Relaxed point defects in Ag2CuPS4 (I-4)

Each is one defect in a periodic cell, named by the atoms that it adds and removes. Nearby atoms may have rearranged, and its site needn't be the most stable one. Unless it was free, the lattice is the bulk crystal's, which may come from another functional.

One interstitial Na atom (Ag12Cu6NaP6S24, charge +1), loosely relaxed in r2SCAN:
49
Lattice="-8.4654 2.8218 -5.0049 -2.8218 8.4654 5.0049 2.8218 8.4654 -5.0049" pbc="T T T"
Ag -6.155 9.244 -6.752
S -7.073 12.205 -6.412
S -7.314 6.61 -6.157
S -3.922 10.147 -6.179
Ag -7.715 14.392 -5.7
Cu -5.64 5.544 -5.025
Ag 2.781 8.379 -4.953
Cu -0.028 11.283 -4.989
Ag -2.713 8.269 -4.914
Cu -5.597 11.202 -4.943
S 0.945 7.088 -3.769
S -4.637 7.172 -3.762
S -6.73 4.023 -3.701
S -1.121 9.772 -3.662
S -4.524 12.796 -3.747
S -6.653 15.445 -3.671
S -6.773 9.782 -3.622
Ag -8.371 5.666 -2.624
P -5.631 14.061 -2.558
Ag -2.909 16.902 -2.558
P -5.599 2.789 -2.494
Ag -2.893 5.721 -2.541
P -5.665 8.445 -2.501
P -0.071 8.434 -2.532
Ag -2.914 11.256 -2.483
Ag -8.6 11.37 -2.521
S -6.942 12.988 -1.377
S -1.275 12.958 -1.359
S -4.322 15.133 -1.363
S -1.412 1.609 -1.281
S -4.307 3.925 -1.346
S -6.959 7.362 -1.322
S -1.357 7.385 -1.309
S -4.369 9.515 -1.296
S -10.009 9.562 -1.326
Ag -5.613 5.641 -0.061
Cu -2.934 13.946 -0.082
Ag 0.004 5.718 -0.009
Cu -8.462 8.506 -0.048
Cu -2.804 8.51 0.038
Ag -5.62 11.306 -0.028
S -1.752 4.359 1.279
S -3.916 6.946 1.293
S -7.368 10.002 1.262
S -1.767 10.096 1.282
S -3.973 12.55 1.409
Na -0.805 12.75 1.373
P -2.833 5.667 2.461
P -2.942 11.176 2.583

One interstitial Na atom (Ag12Cu6NaP6S24, charge -1), loosely relaxed in r2SCAN:
49
Lattice="-8.4654 2.8218 -5.0049 -2.8218 8.4654 5.0049 2.8218 8.4654 -5.0049" pbc="T T T"
Ag -5.45 8.696 -7.595
Ag -5.739 14.107 -7.479
S -6.868 6.957 -6.541
S -4.016 10.29 -6.363
S -7.085 12.272 -6.257
Ag -8.144 14.325 -5.293
Cu -5.647 5.709 -5.089
Ag -8.345 8.306 -5.031
Cu -5.545 11.217 -4.953
Ag -2.868 14.181 -4.977
Cu -0.228 11.252 -4.816
Ag -2.906 8.78 -4.697
S -6.763 4.252 -3.711
S -4.521 7.134 -3.652
S 1.119 7.27 -3.708
S -6.69 9.727 -3.691
S -4.565 12.86 -3.687
S -6.611 15.499 -3.73
S -1.21 9.896 -3.247
Ag -8.756 11.243 -2.859
P -5.604 2.978 -2.563
Ag -2.675 5.4 -2.631
P -5.638 8.423 -2.501
P -5.798 14.057 -2.525
P 0.022 8.437 -2.439
Ag -3.08 11.496 -2.147
S -7.212 12.902 -1.581
S -1.228 7.204 -1.37
S -9.948 9.616 -1.356
S -1.238 13.149 -1.383
S -4.35 4.023 -1.295
S -6.979 7.386 -1.33
S -4.363 9.471 -1.249
Ag -3.391 16.707 -1.216
S -1.827 1.463 -1.104
S -4.805 14.894 -0.922
Ag -5.594 11.619 -0.182
Cu -2.703 14.246 -0.082
Cu -2.503 8.415 -0.017
Cu -8.384 8.602 -0.03
S -1.515 10.204 0.878
S -3.773 6.914 1.15
S -7.379 10.226 1.172
S -3.694 12.568 1.171
S -1.721 4.309 1.254
Na -4.806 9.348 1.44
P -2.74 5.695 2.407
P -2.543 11.278 2.44
Ag -2.751 8.668 4.809

One interstitial Na atom (Ag12Cu6NaP6S24, atomic moments summing to 0.7 μB), loosely relaxed in r2SCAN:
49
Lattice="-8.4654 2.8218 -5.0049 -2.8218 8.4654 5.0049 2.8218 8.4654 -5.0049" pbc="T T T"
Ag -5.489 8.601 -7.534
Ag -5.622 14.164 -7.373
S -6.987 6.909 -6.437
S -4.112 10.336 -6.348
S -7.148 12.37 -6.239
Ag -0.391 8.442 -6.013
Ag -8.377 14.287 -5.14
Cu -5.647 5.741 -5.029
Ag -8.437 8.401 -5.035
Cu -5.642 11.298 -4.929
Ag -2.859 14.047 -4.931
Ag -2.975 8.769 -4.799
S -6.798 4.289 -3.68
S 1.214 7.306 -3.721
S -6.714 9.73 -3.676
S -6.676 15.444 -3.697
S -4.528 7.18 -3.613
S -4.577 12.835 -3.616
S -1.06 9.859 -3.549
P -5.668 2.976 -2.556
Ag -2.691 5.511 -2.626
Ag -8.599 11.231 -2.64
P -5.63 8.475 -2.46
P 0.069 8.483 -2.478
P -5.756 14.079 -2.462
Ag -2.884 11.323 -2.366
S -1.479 1.594 -1.516
S -1.238 7.329 -1.395
S -9.979 9.537 -1.366
S -7.141 12.962 -1.437
S -1.283 13.106 -1.447
S -4.33 3.988 -1.344
S -6.89 7.42 -1.202
S -4.388 9.607 -1.222
S -4.697 15.016 -0.95
Ag -11.151 11.482 -0.238
Cu -2.819 2.754 -0.117
Cu -2.643 8.572 -0.133
Cu -2.637 14.32 -0.118
Cu -8.475 8.513 -0.005
Ag -5.636 11.602 0.058
S -3.639 6.778 1
S -1.596 10.086 1.145
S -7.512 10.223 1.142
S -3.684 12.659 1.158
S -1.636 4.206 1.282
Na -5.327 8.751 1.283
P -2.71 5.599 2.365
P -2.655 11.368 2.422
